Relaxed structures: amorphous Bi66Al9Te25 oxide

A learned potential made each cell by melting and quenching, and DFT then relaxed it at 0 K.

A cell of the glass, with its volume free (Al3Bi25O62Te10), relaxed in r2SCAN+rVV10:
100
Lattice="11.9281 0 0 0 11.9281 0 0 0 11.9281" pbc="T T T"
O 2.359 7.237 0.094
O 8.287 7.241 0.107
O 10.54 4.12 0.212
O 6.196 9.476 0.453
Te 11.305 10.581 0.574
O 6.213 2.059 0.799
O 7.58 4.961 0.879
Bi 4.158 8.139 0.976
Bi 2.124 5.004 1.092
Bi 8.24 9.082 1.114
O 3.634 10.194 1.158
Bi 8.183 2.894 1.255
O 10.713 9.009 1.416
O 10.095 11.843 1.412
O 0.901 10.989 1.54
Bi 5.585 11.923 1.733
Al 11.373 4.085 1.792
O 0.143 5.776 1.845
O 1.008 3.299 1.889
O 3.564 0.633 2.114
O 3.375 5.423 2.688
O 2.995 8.319 2.796
O 10.131 3.613 2.906
O 7.197 3.687 3.004
O 8.456 1.108 3.136
Te 6.589 5.547 3.052
Bi 2.867 10.611 3.144
Te 10.308 0.708 3.341
Bi 11.053 7.223 3.267
O 5.618 1.332 3.514
O 5.012 10.408 3.487
O 8.293 6.16 3.592
Bi 3.64 2.183 3.709
O 10.309 10.885 4
O 5.485 7.572 4.219
O 7.657 9.37 4.212
Bi 3.243 6.902 4.336
O 0.908 7.49 4.413
Al 5.93 9.293 4.454
O 2.685 0.64 4.797
Bi 9.171 4.391 4.753
O 6.1 5.039 4.819
Bi 7.055 1.932 4.884
O 10.81 5.738 4.911
O 10.466 8.498 5.287
Bi 0.617 9.516 5.31
O 9.862 1.28 5.398
Bi 1.071 4.364 5.454
O 2.954 9.218 5.557
Bi 8.899 10.185 5.643
O 7.104 0.013 5.785
O 4.911 2.366 5.757
O 3.2 4.288 5.869
O 0.624 2.335 6.032
Bi 6.34 6.625 6.328
O 5.732 9.399 6.258
O 8.664 5.673 6.734
O 10.314 3.538 6.81
O 0.726 11.363 6.813
Bi 2.42 0.765 6.909
Bi 10.446 6.932 6.868
O 4.275 7.223 6.921
Te 10.844 1.741 6.972
O 4.164 11.348 7.029
Te 4.038 9.157 7.108
Te 4.424 3.478 7.236
O 0.743 5.325 7.267
O 5.836 4.721 7.419
O 8.834 8.453 7.401
O 0.643 8.806 7.391
Bi 6.165 11.927 7.678
O 5.679 2.037 8.177
O 9.15 1.713 8.351
Bi 8.589 4.079 8.442
Te 0.439 10.286 8.639
O 8.719 10.733 8.675
Al 0.372 4.633 8.801
O 2.174 10.922 8.94
O 0.953 2.972 9.006
O 10.584 4.67 9.262
Te 8.83 8.9 9.324
O 7.038 8.406 9.451
O 8.553 5.904 9.934
Bi 2.258 7.483 9.938
Bi 9.097 0.409 10.1
O 0.856 5.699 10.148
O 0.714 8.94 10.101
O 7.016 0.685 10.249
O 11.877 0.649 10.337
Bi 5.796 10.126 10.43
O 7.098 3.881 10.488
Bi 5.528 2.16 10.665
O 3.881 9.1 10.709
Te 0.797 2.244 10.778
O 2.544 1.611 10.89
Bi 10.647 5.924 11.076
Te 7.114 5.807 11.17
O 8.676 10.071 11.179
O 4.672 0.007 11.257
Bi 2.651 11.225 11.339

A cell of the glass, with its volume free (Al4Bi26O63Te9), relaxed in r2SCAN+rVV10:
102
Lattice="12.0399 0 0 0 12.0399 0 0 0 12.0399" pbc="T T T"
Te 1.981 8.365 0.307
O 10.11 11.04 0.307
Bi 7.779 7.083 0.389
Te 3.939 11.481 0.43
Bi 7.819 10.535 0.474
Bi 5.984 2.683 0.914
O 0.706 9.614 0.869
Bi 9.268 2.344 1.045
O 11.922 4.427 0.976
O 9.776 6.18 1.008
O 3.482 9.384 0.951
O 4.953 7.01 1.216
O 7.644 0.995 1.408
O 1.209 1.37 1.433
O 5.443 10.765 1.358
Al 5.28 8.852 1.479
Bi 2.363 5.096 1.752
O 1.817 7.292 1.817
O 4.333 4.031 1.867
O 7.149 8.668 2.021
O 7.656 3.788 2.057
O 10.247 8.894 2.325
Bi 10.84 11.046 2.444
O 10.495 1.517 2.567
O 5.238 1.693 2.668
Bi 11.198 7.067 2.755
Bi 0.343 2.497 3.048
O 8.749 10.954 3.046
O 4.741 8.634 3.224
Al 4.366 3.08 3.398
Bi 6.966 0.262 3.534
Bi 5.177 6.562 3.494
O 3.233 5.857 3.602
Al 7.426 3.639 3.796
O 9.442 6.468 3.792
Bi 8.401 8.86 3.88
O 2.774 2.783 4.015
O 8.005 2.017 4.131
O 5.711 3.756 4.364
O 0.694 1.052 4.51
Bi 1.653 10.98 4.503
O 11.717 10.395 4.638
O 11.699 7.553 4.872
O 8.089 4.562 5.134
O 6.7 9.587 5.21
Bi 4.522 9.504 5.316
Bi 1.877 6.958 5.505
O 4.513 7.351 5.528
O 2.126 9.048 5.564
Bi 9.904 5.697 5.748
O 9.371 10.084 5.743
O 7.466 0.186 5.831
Bi 2.066 2.078 6.028
Bi 9.052 1.601 6.168
Bi 11.171 9.09 6.358
O 2.16 11.847 6.398
O 0.024 3.104 6.627
Bi 6.308 4.255 6.591
O 9.417 7.564 6.685
O 4.468 2.889 7.017
Bi 7.691 10.435 6.972
O 0.285 6.731 7.216
O 7.63 2.725 7.33
O 4.763 9.16 7.532
O 2.764 6.866 7.63
O 9.185 0.054 7.822
O 8.347 5.475 7.755
Bi 4.91 7.082 7.774
O 11.965 0.323 8.266
O 1.851 4.404 8.259
O 2.672 1.501 8.507
O 10.162 2.493 8.509
Te 12.001 3.153 8.513
O 7.215 8.034 8.511
Te 1.245 6.128 8.723
Bi 1.933 11.61 8.691
Te 8.776 7.04 8.77
Te 4.347 2.661 8.885
O 5.453 1.132 8.99
O 5.953 4.001 8.994
O 11.442 4.937 8.97
Te 10.354 0.151 9.291
O 10.532 10.278 9.324
Bi 8.145 3.62 9.359
Bi 5.616 9.529 9.874
O 4.435 7.498 9.975
Al 6.387 0.774 10.442
O 8.052 6.077 10.359
O 7.12 11.234 10.471
O 3.93 10.752 10.724
O 7.521 2.054 10.817
O 1.321 0.183 10.891
Bi 10.904 9.324 11.312
Bi 4.838 5.949 11.376
O 11.868 6.859 11.446
O 11.195 1.927 11.493
O 8.843 8.695 11.531
Te 0.998 1.877 11.627
O 5.117 0.872 11.747
Te 10.874 5.317 11.741
O 2.838 5.611 11.746
O 6.173 8.778 11.811

A cell of the glass, with its volume free (Al3Bi25O62Te10), relaxed in r2SCAN+rVV10:
100
Lattice="11.9424 0 0 0 11.9424 0 0 0 11.9424" pbc="T T T"
O 7.45 0.419 0.189
O 10.681 5.987 0.161
O 7.16 3.25 0.255
O 6.148 6.471 0.388
O 1.708 4.789 0.61
O 2.592 0.464 0.761
O 9.646 8.402 0.922
O 0.213 1.941 1.011
Bi 2.952 3.093 0.995
O 4.601 4.54 1.099
Bi 4.083 6.798 1.063
Bi 8.737 10.55 1.067
Te 7.053 1.787 1.417
O 4.79 10.861 1.368
O 10.039 0.399 1.522
O 5.182 1.633 1.501
O 1.38 7.619 1.495
Al 3.951 0.376 2.021
Bi 9.013 6.672 2.032
Te 1.776 9.358 2.042
Te 11.136 1.19 2.799
O 10.209 2.777 3.128
O 0.264 9.758 3.076
O 3.037 1.646 3.156
Bi 0.767 5.724 3.171
O 7.917 8.081 3.168
Bi 5.716 9.862 3.242
O 3.168 8.92 3.259
O 7.568 11.3 3.284
O 10.505 6.71 3.502
O 2.93 5.708 3.62
O 4.468 11.579 3.64
O 5.316 7.388 3.766
Bi 5.343 4.399 3.873
O 7.273 5.347 4.018
O 10.16 0.038 4.259
Al 6.994 7.071 4.271
O 0.85 7.333 4.649
Bi 11.035 8.617 4.642
Bi 3.497 7.327 4.864
Te 8.383 11.867 4.913
Bi 3.776 1.039 5.002
O 5.588 2.573 4.975
Bi 10.071 4.263 5.002
O 0.186 4.491 4.954
O 5.905 10.134 5.439
O 1.842 11.663 5.564
O 4.745 5.395 5.722
O 8.703 10.299 5.821
O 7.289 7.495 5.936
Te 0.531 0.966 6.017
O 10.044 2.418 6.297
O 10.465 7.191 6.553
O 0.418 9.021 6.627
Te 6.691 9.361 6.948
O 1.692 2.09 7.013
Bi 6.26 1.781 7.096
Bi 0.681 6.898 7.076
Bi 3.065 4.305 7.247
O 5.148 8.161 7.199
O 7.542 3.52 7.318
O 9.992 4.736 7.348
Bi 6.147 6.093 7.354
O 11.919 0.048 7.578
O 4.449 2.849 7.884
O 5.958 10.991 7.903
O 8.431 1.051 7.978
Te 9.207 2.838 7.966
Bi 1.583 10.065 8.006
Te 9.597 6.541 8.179
O 4.131 5.841 8.302
O 1.913 7.983 8.622
O 11.339 6.525 8.924
Bi 0.34 2.545 9.067
O 1.889 4.16 9.148
Bi 10.335 11.267 9.233
O 6.111 1.586 9.398
O 6.296 7.191 9.448
Bi 4.079 7.773 9.475
Bi 3.969 1.334 9.624
O 9.459 8.252 9.562
O 0.141 10.076 9.569
Bi 6.944 11.6 9.755
O 8.919 5.121 10.096
O 11.135 0.96 10.342
O 11.566 4.023 10.52
O 4.946 11.322 10.519
O 1.644 1.658 10.582
Bi 1.382 5.668 10.702
O 3.61 6.123 10.937
O 4.075 2.881 11.032
Bi 10.993 8.427 11.046
Bi 5.626 4.494 11.144
Bi 7.539 7.607 11.069
O 10.022 10.416 11.258
Te 9.973 4.382 11.463
O 6.819 9.609 11.602
O 4.109 8.675 11.684
Al 5.083 10.113 11.797
Te 0.781 0.512 11.854

A cell of the glass, with its volume free (Al4Bi24O60Te9), relaxed in r2SCAN+rVV10:
97
Lattice="11.7476 0 0 0 11.7476 0 0 0 11.7476" pbc="T T T"
O 0.532 0.892 0.175
O 9.215 4.26 0.228
Bi 10.78 6.667 0.43
Bi 11.389 10.189 0.397
Bi 5.299 1.556 0.491
O 6.89 9.005 0.552
O 2.456 2.644 0.677
O 11.503 3.397 1.13
Al 6.936 10.659 1.077
O 4.947 3.952 1.252
O 1.657 5.635 1.261
O 2.963 9.424 1.381
O 6.827 5.78 1.521
O 10.588 8.497 1.582
O 9.15 1.409 1.658
Te 0.928 2.033 1.663
Te 2.311 7.517 1.698
Bi 7.834 7.694 1.938
O 5.62 11.455 1.935
Bi 9.581 3.938 2.302
O 10.013 6.014 2.41
O 8.171 10.579 2.415
O 10.914 11.106 2.647
O 3.715 6.847 2.746
Te 5.748 4.619 2.788
O 7.278 3.531 2.983
Te 9.308 0.171 3.061
Bi 4.047 10.534 3.151
O 1.693 3.349 3.425
O 6.177 8.413 3.526
O 2.767 0.521 3.653
O 4.838 2.988 3.992
Bi 11.216 8.182 3.957
Te 1.22 5.088 4.1
O 0.954 9.647 4.439
Bi 0.859 0.014 4.62
Bi 6.48 1.737 4.855
Bi 4.807 7.228 4.87
O 3.528 8.886 4.885
O 5.604 11.115 4.858
O 11.426 4.431 5
Bi 7.19 9.64 5.002
Bi 3.081 2.516 5.166
O 2.53 4.766 5.415
O 9.928 9.034 5.448
O 0.814 7.091 5.453
O 7.949 0.366 6.097
O 5.996 8.528 6.312
O 4.956 1.371 6.365
O 9.486 3.037 6.448
O 6.752 3.389 6.368
Bi 2.029 8.649 6.379
O 2.102 11.428 6.351
O 0.677 2.207 6.486
Al 11.207 3.458 6.47
O 10.86 11.591 6.634
O 3.465 6.988 6.882
Al 10.288 9.964 6.886
Bi 4.512 10.989 6.953
Te 8.214 4.254 7.153
Bi 10.794 6.8 7.48
O 3.677 3.413 7.558
O 11.322 4.615 7.818
O 8.744 10.098 7.774
Te 8.094 0.128 7.918
Bi 0.627 0.624 7.895
O 11.392 9.127 7.941
Bi 2.393 5.295 7.954
O 6.338 11.385 8.266
Te 4.891 2.266 8.425
Te 5.209 7.163 8.365
O 3.735 0.755 8.51
O 0.833 6.999 8.729
O 4.382 8.798 8.74
O 8.106 3.678 8.907
O 9.347 6.776 9.016
O 11.111 2.008 9.175
O 4.008 5.946 9.325
Al 0.531 8.622 9.42
Bi 11.216 3.924 9.931
O 6.458 7.272 9.854
O 1.622 4.149 10.017
O 1.762 9.731 9.993
Bi 8.332 8.373 10.082
O 4.251 2.649 10.288
Bi 2.342 1.395 10.517
O 11.078 8.509 10.693
Bi 3.668 9.515 10.956
Bi 8.836 1.206 11.22
Bi 7.322 4.77 11.169
O 3.666 0.058 11.439
O 7.009 0.107 11.528
O 7.062 2.668 11.472
O 9.543 10.878 11.453
Bi 3.08 4.888 11.557
O 8.687 7.008 11.71
O 3 7.327 11.659
